Relaxed structures: P42/mnm RuO2(100) on Pnma CaTiO3(100)

3 cells of RuO2(100) on 1 of CaTiO3(100), with [01-1] along [001]; the film is strained by −0.1% and −1.9% in the plane and +1.2% along its normal. The learned potential PET-MAD placed the film on the substrate, for up to three pairs of terminations. DFT then relaxed up to 6 Å on each side of the interface, with the rest of the substrate held and the rest of the film rigid, and the same atoms of each slab alone.

The interface (14 Ca, 78 O, 18 Ru and 14 Ti atoms), relaxed in r2SCAN+rVV10:
124
Lattice="5.3625 0 0 0 7.62 0 0 0 46.08" pbc="T T F"
O 3.659 3.716 6.949
O 3.659 0.098 6.953
O 0.365 1.906 7.605
Ca 2.693 5.717 7.709
O 5.293 5.716 7.83
Ti 5.133 0.077 7.902
Ti 5.133 3.736 7.9
Ca 2.589 1.908 8.025
O 1.648 4.031 8.971
O 1.648 7.401 8.971
O 4.328 0.264 9.524
O 4.329 3.547 9.524
Ca 0.031 5.715 10.357
O 2.291 1.906 10.5
Ti 2.605 3.816 10.561
Ti 2.604 7.617 10.561
O 3.076 5.715 10.657
Ca 5.276 1.905 10.884
O 1.119 4.124 11.727
O 1.119 7.306 11.728
O 3.803 0.304 12.172
O 3.803 3.506 12.172
Ca 2.637 5.715 13.09
O 0.408 1.905 13.216
Ti 0 0 13.315
Ti 0 3.81 13.315
O 4.954 5.715 13.414
Ca 2.725 1.905 13.54
O 1.559 4.114 14.457
O 1.559 7.316 14.457
O 4.24 0.304 14.894
O 4.24 3.506 14.894
Ca 0.044 5.715 15.812
O 2.273 1.905 15.938
Ti 2.681 0 16.037
Ti 2.681 3.81 16.037
O 3.089 5.715 16.136
Ca 5.319 1.905 16.262
O 1.122 4.114 17.179
O 1.122 7.316 17.179
O 3.803 0.304 17.616
O 3.803 3.506 17.616
Ca 2.637 5.715 18.534
O 0.408 1.905 18.66
Ti 0 0 18.759
Ti 0 3.81 18.759
O 4.954 5.715 18.858
Ca 2.725 1.905 18.984
O 1.522 4.034 19.911
O 1.486 7.394 19.968
O 4.202 0.354 20.311
O 4.211 3.461 20.281
Ca 0.073 5.695 21.271
O 3.065 5.726 21.311
Ca 0.048 1.942 21.539
Ti 2.75 3.815 21.511
Ti 2.759 7.565 21.473
O 2.372 1.895 21.592
O 1.204 4.223 22.628
O 1.207 7.212 22.82
O 3.929 3.834 22.972
O 3.855 7.613 23.03
O 0.065 1.974 23.789
Ca 2.769 5.624 23.897
Ca 2.777 1.729 24.156
Ti 0.194 3.721 24.251
Ti 0.04 7.52 24.277
O 4.931 5.763 24.819
O 2.086 3.658 24.956
O 1.243 0.603 25.482
O 4.039 0.577 25.785
O 5.358 3.32 26.096
O 2.15 5.838 26.068
Ru 1.807 4.074 26.844
Ru 0.123 1.452 26.88
Ru 3.715 6.535 26.858
O 1.747 2.25 27.644
O 3.463 4.731 27.647
O 5.337 7.27 27.688
O 4.417 2.219 28.247
O 2.656 7.312 28.235
O 0.828 4.766 28.297
Ru 2.813 1.466 29.082
Ru 4.562 4.005 29.091
Ru 1.032 6.551 29.104
O 1.204 0.707 29.965
O 2.97 3.227 29.972
O 4.771 5.793 29.958
O 3.882 0.696 30.486
O 0.297 3.236 30.492
O 2.098 5.763 30.496
Ru 0.104 1.475 31.364
Ru 1.89 4.011 31.367
Ru 3.683 6.553 31.368
O 1.681 2.263 32.267
O 3.469 4.803 32.267
O 5.256 7.343 32.267
O 4.361 2.269 32.708
O 0.786 4.809 32.708
O 2.573 7.349 32.708
Ru 2.799 1.459 33.621
Ru 4.586 3.999 33.621
Ru 1.011 6.539 33.621
O 1.218 0.675 34.5
O 3.006 3.215 34.5
O 4.793 5.755 34.5
O 3.9 0.675 35.008
O 0.325 3.215 35.008
O 2.113 5.755 35.008
Ru 0.128 1.453 35.892
Ru 1.916 3.993 35.892
Ru 3.703 6.533 35.892
O 1.726 2.225 36.761
O 3.514 4.765 36.761
O 5.301 7.305 36.761
O 4.424 2.211 37.313
O 0.849 4.751 37.313
O 2.637 7.291 37.313
Ru 2.744 1.498 38.166
Ru 4.532 4.038 38.166
Ru 0.956 6.578 38.166
O 1.382 0.558 39.089
O 3.169 3.099 39.089
O 4.957 5.638 39.089

The strained slab of P42/mnm RuO2(100) alone (36 O and 18 Ru atoms), relaxed in r2SCAN+rVV10:
54
Lattice="5.3625 0 0 0 7.62 0 0 0 26.88" pbc="T T F"
O 4.045 0.578 6.828
O 0.47 3.118 6.828
O 2.257 5.658 6.828
Ru 0.03 1.528 7.772
Ru 1.817 4.068 7.772
Ru 3.605 6.608 7.772
O 1.714 2.238 8.62
O 3.502 4.778 8.62
O 5.289 7.318 8.62
O 4.377 2.254 9.18
O 0.801 4.794 9.18
O 2.589 7.334 9.18
Ru 2.776 1.483 10.041
Ru 4.563 4.023 10.041
Ru 0.988 6.563 10.041
O 1.173 0.713 10.918
O 2.96 3.253 10.918
O 4.748 5.793 10.918
O 3.851 0.714 11.438
O 0.276 3.254 11.438
O 2.063 5.794 11.438
Ru 0.073 1.496 12.318
Ru 1.861 4.036 12.318
Ru 3.648 6.576 12.318
O 1.653 2.284 13.217
O 3.44 4.824 13.217
O 5.228 7.364 13.217
O 4.332 2.29 13.658
O 0.757 4.83 13.658
O 2.544 7.37 13.658
Ru 2.77 1.48 14.571
Ru 4.558 4.02 14.571
Ru 0.983 6.56 14.571
O 1.19 0.696 15.45
O 2.977 3.236 15.45
O 4.764 5.776 15.45
O 3.872 0.696 15.957
O 0.297 3.236 15.957
O 2.084 5.776 15.957
Ru 0.099 1.474 16.842
Ru 1.887 4.014 16.842
Ru 3.675 6.554 16.842
O 1.698 2.246 17.71
O 3.485 4.786 17.71
O 5.273 7.326 17.71
O 4.396 2.232 18.262
O 0.821 4.772 18.262
O 2.608 7.312 18.262
Ru 2.715 1.519 19.115
Ru 4.503 4.059 19.115
Ru 0.928 6.599 19.115
O 1.353 0.58 20.039
O 3.141 3.12 20.039
O 4.928 5.66 20.039
